Relaxed structures: P2/c ScNbO4(010) on P-421m BaS3(001)

2 cells of ScNbO4(010) on 1 of BaS3(001), with [10-1] along [100]; the film is strained by +1.0% and −4.7% in the plane and +1.9% along its normal. The learned potential PET-MAD placed the film on the substrate, for up to three pairs of terminations. DFT then relaxed up to 6 Å on each side of the interface, with the rest of the substrate held and the rest of the film rigid, and the same atoms of each slab alone.

The interface (10 Ba, 16 Nb, 64 O, 30 S and 16 Sc atoms), relaxed in r2SCAN+rVV10:
136
Lattice="6.8689 0 0 0 6.8689 0 0 0 57.6" pbc="T T F"
S 5.651 2.229 6.895
S 1.2 4.654 6.908
S 6.857 3.437 8.072
Ba 6.864 0.014 8.762
Ba 3.431 3.442 8.76
S 3.437 0.001 9.631
S 2.197 1.24 10.733
S 4.675 5.627 10.73
S 5.623 2.189 10.996
S 1.236 4.675 10.992
S 6.867 3.432 12.111
Ba 0 0 12.971
Ba 3.434 3.434 12.971
S 3.434 0 13.835
S 2.204 1.231 14.957
S 4.665 5.638 14.957
S 5.638 2.204 15.148
S 1.231 4.665 15.148
S 0 3.434 16.271
Ba 0 0 17.135
Ba 3.434 3.434 17.135
S 3.434 0 17.999
S 2.204 1.231 19.121
S 4.665 5.638 19.121
S 5.638 2.204 19.312
S 1.231 4.665 19.312
S 0 3.434 20.435
Ba 0 0 21.299
Ba 3.434 3.434 21.299
S 3.421 0.004 22.075
S 2.194 1.209 23.246
S 4.693 5.65 23.167
S 5.756 2.068 23.632
S 1.103 4.809 23.682
S 0.001 3.408 24.753
Ba 3.458 3.481 25.153
S 3.63 6.821 26.132
Ba 0.15 0.077 26.2
S 2.845 1.485 27.296
S 4.473 5.312 27.29
O 5.914 0.649 28.8
O 1.404 6.175 28.817
O 1.987 3.274 29.012
O 5.366 3.547 29.017
Sc 1.795 1.211 29.678
Sc 5.563 5.607 29.67
Nb 5.381 2.019 29.973
Nb 1.968 4.804 29.97
O 3.604 1.408 30.5
O 3.748 5.418 30.489
O 0.325 2.034 30.734
O 0.156 4.778 30.739
O 5.532 0.112 31.555
O 1.825 6.701 31.56
O 5.26 3.083 31.815
O 2.096 3.732 31.81
Nb 3.679 6.839 32.17
Nb 0.244 3.407 32.338
Sc 0.243 6.839 32.901
Sc 3.676 3.404 33.01
O 3.349 1.384 33.359
O 4.01 5.424 33.356
O 0.598 1.929 33.45
O 6.762 4.88 33.455
O 5.763 0.25 34.672
O 5.028 3.126 34.672
O 2.329 3.684 34.672
O 1.593 6.561 34.672
Sc 1.962 1.687 35.1
Sc 5.396 5.121 35.1
Nb 5.395 1.688 35.82
Nb 1.96 5.122 35.82
O 3.549 1.356 36.335
O 0.373 2.021 36.335
O 0.115 4.79 36.335
O 3.807 5.455 36.335
O 5.524 0.301 37.497
O 5.266 3.072 37.497
O 2.09 3.736 37.497
O 1.831 6.507 37.497
Nb 0.243 3.404 38.012
Nb 3.678 6.838 38.012
Sc 3.677 3.404 38.735
Sc 0.243 6.838 38.735
O 3.31 1.409 39.16
O 0.612 1.966 39.16
O 6.744 4.843 39.16
O 4.046 5.401 39.16
O 5.763 0.25 40.45
O 5.028 3.126 40.45
O 2.329 3.684 40.45
O 1.593 6.561 40.45
Sc 1.962 1.687 40.878
Sc 5.396 5.121 40.878
Nb 5.395 1.688 41.599
Nb 1.96 5.122 41.599
O 3.549 1.356 42.114
O 0.373 2.021 42.113
O 0.115 4.79 42.114
O 3.807 5.455 42.113
O 5.524 0.301 43.276
O 5.266 3.072 43.276
O 2.09 3.736 43.276
O 1.831 6.507 43.276
Nb 0.243 3.404 43.791
Nb 3.678 6.838 43.791
Sc 3.677 3.404 44.513
Sc 0.243 6.838 44.513
O 3.31 1.409 44.939
O 0.612 1.966 44.938
O 6.744 4.843 44.939
O 4.046 5.401 44.938
O 5.745 0.242 46.197
O 5.044 3.132 46.195
O 2.311 3.677 46.197
O 1.61 6.566 46.195
Sc 1.962 1.686 46.661
Sc 5.396 5.12 46.661
Nb 5.396 1.688 47.328
Nb 1.961 5.123 47.328
O 3.567 1.389 47.884
O 0.355 1.988 47.885
O 0.132 4.824 47.884
O 3.79 5.423 47.885
O 5.509 0.248 49.011
O 5.282 3.13 49.007
O 2.075 3.683 49.011
O 1.847 6.564 49.007
Nb 0.244 3.407 49.616
Nb 3.678 6.841 49.616
Sc 3.679 3.406 50.076
Sc 0.244 6.841 50.076
O 3.529 1.465 50.707
O 0.39 1.915 50.707
O 0.095 4.899 50.707
O 3.824 5.349 50.707

The strained slab of P2/c ScNbO4(010) alone (16 Nb, 64 O and 16 Sc atoms), relaxed in r2SCAN+rVV10:
96
Lattice="6.8689 0 0 0 6.8689 0 0 0 35.84" pbc="T T F"
O 5.673 0.49 6.996
O 1.709 6.3 6.997
O 2.101 3.279 7.112
O 5.287 3.511 7.111
Sc 1.852 1.292 7.817
Sc 5.538 5.498 7.816
Nb 5.373 1.972 8.084
Nb 2.015 4.819 8.085
O 3.608 1.421 8.69
O 3.782 5.371 8.686
O 0.32 2.013 8.809
O 0.2 4.775 8.81
O 5.541 0.099 9.738
O 1.849 6.689 9.738
O 5.282 3.087 9.927
O 2.108 3.703 9.927
Nb 3.695 6.828 10.344
Nb 0.261 3.393 10.452
Sc 0.261 6.827 11.044
Sc 3.695 3.393 11.134
O 3.372 1.382 11.525
O 4.02 5.404 11.523
O 0.613 1.927 11.568
O 6.779 4.859 11.57
O 5.78 0.238 12.807
O 5.045 3.114 12.807
O 2.346 3.672 12.807
O 1.61 6.549 12.807
Sc 1.979 1.675 13.235
Sc 5.413 5.109 13.235
Nb 5.412 1.676 13.956
Nb 1.977 5.11 13.956
O 3.566 1.344 14.471
O 0.39 2.009 14.47
O 0.132 4.779 14.471
O 3.824 5.443 14.47
O 5.541 0.289 15.633
O 5.283 3.06 15.633
O 2.107 3.724 15.633
O 1.848 6.495 15.633
Nb 0.26 3.392 16.148
Nb 3.695 6.826 16.148
Sc 3.694 3.392 16.87
Sc 0.26 6.826 16.87
O 3.327 1.397 17.296
O 0.629 1.955 17.295
O 6.761 4.831 17.296
O 4.063 5.389 17.295
O 5.78 0.238 18.586
O 5.045 3.114 18.585
O 2.346 3.672 18.586
O 1.61 6.549 18.585
Sc 1.979 1.675 19.014
Sc 5.413 5.109 19.014
Nb 5.412 1.676 19.734
Nb 1.977 5.11 19.734
O 3.566 1.344 20.249
O 0.39 2.009 20.248
O 0.132 4.779 20.249
O 3.824 5.443 20.248
O 5.541 0.289 21.411
O 5.283 3.06 21.411
O 2.107 3.724 21.411
O 1.848 6.495 21.411
Nb 0.26 3.392 21.926
Nb 3.695 6.826 21.926
Sc 3.694 3.392 22.648
Sc 0.26 6.826 22.648
O 3.327 1.397 23.074
O 0.629 1.955 23.073
O 6.761 4.831 23.074
O 4.063 5.389 23.073
O 5.762 0.23 24.333
O 5.061 3.12 24.33
O 2.328 3.665 24.333
O 1.627 6.555 24.33
Sc 1.979 1.674 24.796
Sc 5.413 5.108 24.796
Nb 5.413 1.676 25.463
Nb 1.978 5.111 25.463
O 3.584 1.377 26.02
O 0.372 1.976 26.02
O 0.149 4.812 26.02
O 3.807 5.411 26.02
O 5.526 0.236 27.147
O 5.299 3.118 27.142
O 2.092 3.671 27.147
O 1.864 6.552 27.142
Nb 0.261 3.395 27.751
Nb 3.695 6.829 27.751
Sc 3.696 3.394 28.211
Sc 0.262 6.829 28.211
O 3.546 1.453 28.842
O 0.407 1.903 28.843
O 0.112 4.887 28.842
O 3.841 5.337 28.843
